Relaxed structures from a DFT study of NO adsorbed on Mo(110), with half a layer of O in threefold hollows (2×1)

They can include metastable forms and reference structures, such as a clean host or a free molecule. Learned potentials proposed many of the starting structures, and made any amorphous part.

A slab (Mo64O8), relaxed in r2SCAN+rVV10 with the first 32 atoms held:
72
Lattice="10.8912 0 0 -3.6304 10.2683 0 0 0 25" pbc="T T F"
Mo 0.908 1.284 5
Mo 3.63 1.284 5
Mo 6.353 1.284 5
Mo 9.076 1.284 5
Mo 0 3.851 5
Mo 2.723 3.851 5
Mo 5.446 3.851 5
Mo 8.168 3.851 5
Mo -0.908 6.418 5
Mo 1.815 6.418 5
Mo 4.538 6.418 5
Mo 7.261 6.418 5
Mo -1.815 8.985 5
Mo 0.908 8.985 5
Mo 3.63 8.985 5
Mo 6.353 8.985 5
Mo 0 0 7.223
Mo 2.723 0 7.223
Mo 5.446 0 7.223
Mo 8.168 0 7.223
Mo -0.908 2.567 7.223
Mo 1.815 2.567 7.223
Mo 4.538 2.567 7.223
Mo 7.261 2.567 7.223
Mo -1.815 5.134 7.223
Mo 0.908 5.134 7.223
Mo 3.63 5.134 7.223
Mo 6.353 5.134 7.223
Mo -2.723 7.701 7.223
Mo 0 7.701 7.223
Mo 2.723 7.701 7.223
Mo 5.446 7.701 7.223
Mo 3.608 1.285 9.417
Mo 9.055 1.311 9.447
Mo 5.434 3.849 9.447
Mo 2.716 3.855 9.437
Mo 8.134 3.871 9.445
Mo 1.799 6.43 9.417
Mo 7.255 6.429 9.445
Mo 0.897 8.995 9.445
Mo 6.331 9.001 9.441
Mo 0.899 1.289 9.49
Mo 6.344 1.294 9.485
Mo -0.002 3.857 9.477
Mo -0.913 6.433 9.502
Mo 4.526 6.417 9.472
Mo -1.828 8.999 9.479
Mo 3.612 8.998 9.476
Mo 3.537 5.197 11.537
Mo 5.323 0.089 11.634
Mo 10.807 0.059 11.643
Mo 4.433 2.614 11.629
Mo 9.876 2.695 11.64
Mo 5.396 7.739 11.572
Mo 8.174 0.043 11.69
Mo 1.848 2.507 11.695
Mo 7.254 2.588 11.699
Mo 0.927 5.095 11.679
Mo 6.346 5.193 11.73
Mo 9.008 5.164 11.657
Mo 0.023 7.657 11.69
Mo 2.673 7.705 11.663
Mo 8.012 7.817 11.693
Mo -0.887 10.219 11.697
O 1.292 0.896 12.824
O 6.733 0.96 12.81
O 0.434 3.455 12.811
O 5.736 3.6 12.803
O -0.439 6.014 12.817
O -1.353 8.615 12.835
O 4.059 8.658 12.79
O 7.71 6.148 12.86

A slab (Mo64NO9), relaxed in rev-vdW-DF2 with the first 32 atoms held:
74
Lattice="10.9054 0 0 -3.6351 10.2817 0 0 0 25.0325" pbc="T T F"
Mo 0.909 1.286 5.006
Mo 3.635 1.286 5.006
Mo 6.361 1.286 5.006
Mo 9.088 1.286 5.006
Mo 0 3.856 5.006
Mo 2.727 3.856 5.006
Mo 5.453 3.856 5.006
Mo 8.179 3.856 5.006
Mo -0.909 6.426 5.006
Mo 1.817 6.426 5.006
Mo 4.544 6.426 5.006
Mo 7.27 6.426 5.006
Mo -1.817 8.997 5.006
Mo 0.909 8.997 5.006
Mo 3.635 8.997 5.006
Mo 6.361 8.997 5.006
Mo 0 0 7.232
Mo 2.727 0 7.232
Mo 5.453 0 7.232
Mo 8.179 0 7.232
Mo -0.909 2.57 7.232
Mo 1.817 2.57 7.232
Mo 4.544 2.57 7.232
Mo 7.27 2.57 7.232
Mo -1.817 5.141 7.232
Mo 0.909 5.141 7.232
Mo 3.635 5.141 7.232
Mo 6.361 5.141 7.232
Mo -2.727 7.711 7.232
Mo 0 7.711 7.232
Mo 2.727 7.711 7.232
Mo 5.453 7.711 7.232
Mo 3.612 1.295 9.433
Mo 9.071 1.307 9.449
Mo 2.716 3.858 9.423
Mo 8.152 3.868 9.447
Mo 1.81 6.433 9.434
Mo 0.883 9.017 9.437
Mo 6.342 9.02 9.434
Mo 0.902 1.291 9.5
Mo 6.349 1.297 9.495
Mo 0.002 3.859 9.488
Mo 5.429 3.871 9.489
Mo -0.92 6.44 9.504
Mo 4.537 6.43 9.484
Mo 7.257 6.443 9.475
Mo -1.832 9.013 9.491
Mo 3.626 9.011 9.49
Mo 5.323 0.087 11.647
Mo 4.433 2.676 11.629
Mo 2.588 7.8 11.629
Mo 8.17 0.007 11.705
Mo 10.796 0.034 11.659
Mo 1.836 2.527 11.701
Mo 7.267 2.571 11.709
Mo 9.898 2.68 11.656
Mo 0.923 5.107 11.677
Mo 3.553 5.232 11.699
Mo 9.053 5.159 11.667
Mo -0.004 7.675 11.692
Mo 5.359 7.724 11.693
Mo 8.006 7.802 11.705
Mo -0.906 10.238 11.702
Mo 6.398 5.143 11.798
O 1.282 0.901 12.824
O 6.731 0.938 12.821
O 0.442 3.469 12.837
O -0.411 6.046 12.84
O -1.371 8.635 12.847
O 3.973 8.688 12.827
O 5.851 3.476 12.857
O 7.798 6.12 12.895
N 5.032 6.175 12.937
O 3.974 5.671 13.637

A slab (Mo64NO9), relaxed in vdW-DF2 with the first 32 atoms held:
74
Lattice="11.1831 0 0 -3.7277 10.5435 0 0 0 25.67" pbc="T T F"
Mo 0.932 1.318 5.134
Mo 3.727 1.318 5.134
Mo 6.523 1.318 5.134
Mo 9.319 1.318 5.134
Mo 0 3.954 5.134
Mo 2.796 3.954 5.134
Mo 5.592 3.954 5.134
Mo 8.387 3.954 5.134
Mo -0.932 6.59 5.134
Mo 1.864 6.59 5.134
Mo 4.66 6.59 5.134
Mo 7.456 6.59 5.134
Mo -1.864 9.226 5.134
Mo 0.932 9.226 5.134
Mo 3.727 9.226 5.134
Mo 6.523 9.226 5.134
Mo 0 0 7.417
Mo 2.796 0 7.417
Mo 5.592 0 7.417
Mo 8.387 0 7.417
Mo -0.932 2.636 7.417
Mo 1.864 2.636 7.417
Mo 4.66 2.636 7.417
Mo 7.456 2.636 7.417
Mo -1.864 5.272 7.417
Mo 0.932 5.272 7.417
Mo 3.727 5.272 7.417
Mo 6.523 5.272 7.417
Mo -2.796 7.907 7.417
Mo 0 7.907 7.417
Mo 2.796 7.907 7.417
Mo 5.592 7.907 7.417
Mo 0.929 1.322 9.744
Mo 3.705 1.327 9.673
Mo 6.515 1.329 9.737
Mo 9.307 1.341 9.695
Mo 0.006 3.959 9.732
Mo 2.784 3.955 9.659
Mo 5.567 3.972 9.732
Mo 8.359 3.966 9.686
Mo -0.939 6.603 9.747
Mo 1.859 6.596 9.675
Mo 4.656 6.591 9.735
Mo 7.442 6.608 9.721
Mo -1.876 9.243 9.735
Mo 0.904 9.248 9.675
Mo 3.723 9.242 9.731
Mo 6.501 9.25 9.671
Mo 5.447 0.084 11.947
Mo 4.528 2.744 11.92
Mo 2.636 8.004 11.922
Mo 11.065 0.017 11.965
Mo 1.905 2.579 12.005
Mo 7.47 2.625 12.009
Mo 10.135 2.765 11.959
Mo 0.972 5.225 11.976
Mo 9.281 5.269 11.96
Mo 3.632 5.353 12.008
Mo 0.019 7.858 11.992
Mo 5.502 7.91 11.997
Mo 8.181 8.02 12.002
Mo -0.903 10.488 12.005
Mo 4.671 10.54 12.008
Mo 6.587 5.259 12.122
O 1.306 0.913 13.119
O 6.898 0.952 13.117
O 0.459 3.542 13.138
O 5.994 3.554 13.149
O -0.413 6.186 13.132
O -1.396 8.846 13.14
O 4.068 8.903 13.126
O 8.01 6.282 13.198
N 5.175 6.33 13.255
O 4.09 5.819 13.966

A slab (Mo64NO9), relaxed in RPBE with the first 32 atoms held:
74
Lattice="10.9969 0 0 -3.6656 10.3679 0 0 0 25.2425" pbc="T T F"
Mo 0.917 1.297 5.048
Mo 3.665 1.297 5.048
Mo 6.415 1.297 5.048
Mo 9.164 1.297 5.048
Mo 0 3.888 5.048
Mo 2.749 3.888 5.048
Mo 5.499 3.888 5.048
Mo 8.247 3.888 5.048
Mo -0.917 6.48 5.048
Mo 1.833 6.48 5.048
Mo 4.582 6.48 5.048
Mo 7.331 6.48 5.048
Mo -1.833 9.072 5.048
Mo 0.917 9.072 5.048
Mo 3.665 9.072 5.048
Mo 6.415 9.072 5.048
Mo 0 0 7.293
Mo 2.749 0 7.293
Mo 5.499 0 7.293
Mo 8.247 0 7.293
Mo -0.917 2.592 7.293
Mo 1.833 2.592 7.293
Mo 4.582 2.592 7.293
Mo 7.331 2.592 7.293
Mo -1.833 5.184 7.293
Mo 0.917 5.184 7.293
Mo 3.665 5.184 7.293
Mo 6.415 5.184 7.293
Mo -2.749 7.776 7.293
Mo 0 7.776 7.293
Mo 2.749 7.776 7.293
Mo 5.499 7.776 7.293
Mo 3.643 1.306 9.514
Mo 9.149 1.317 9.53
Mo 2.737 3.89 9.503
Mo 8.22 3.902 9.529
Mo 1.826 6.486 9.516
Mo 0.89 9.094 9.516
Mo 6.396 9.095 9.514
Mo 0.911 1.301 9.58
Mo 6.404 1.308 9.575
Mo 0.003 3.892 9.569
Mo 5.474 3.904 9.568
Mo -0.926 6.495 9.586
Mo 4.576 6.484 9.565
Mo 7.318 6.498 9.556
Mo -1.845 9.089 9.571
Mo 3.658 9.086 9.569
Mo 5.371 0.087 11.739
Mo 4.471 2.705 11.72
Mo 9.982 2.71 11.746
Mo 2.612 7.871 11.719
Mo 10.893 0.026 11.752
Mo 1.85 2.542 11.799
Mo 7.327 2.584 11.805
Mo 0.929 5.146 11.775
Mo 9.129 5.203 11.766
Mo 3.59 5.274 11.796
Mo 0 7.736 11.789
Mo 5.402 7.779 11.795
Mo 8.074 7.864 11.798
Mo -0.911 10.317 11.799
Mo 4.575 10.367 11.803
Mo 6.456 5.181 11.902
O 1.294 0.898 12.93
O 6.791 0.936 12.926
O 0.449 3.488 12.943
O -0.404 6.093 12.948
O 4.012 8.755 12.934
O 5.91 3.495 12.963
N 5.072 6.217 13.043
O 7.867 6.162 13.004
O -1.371 8.702 12.953
O 4.01 5.718 13.751
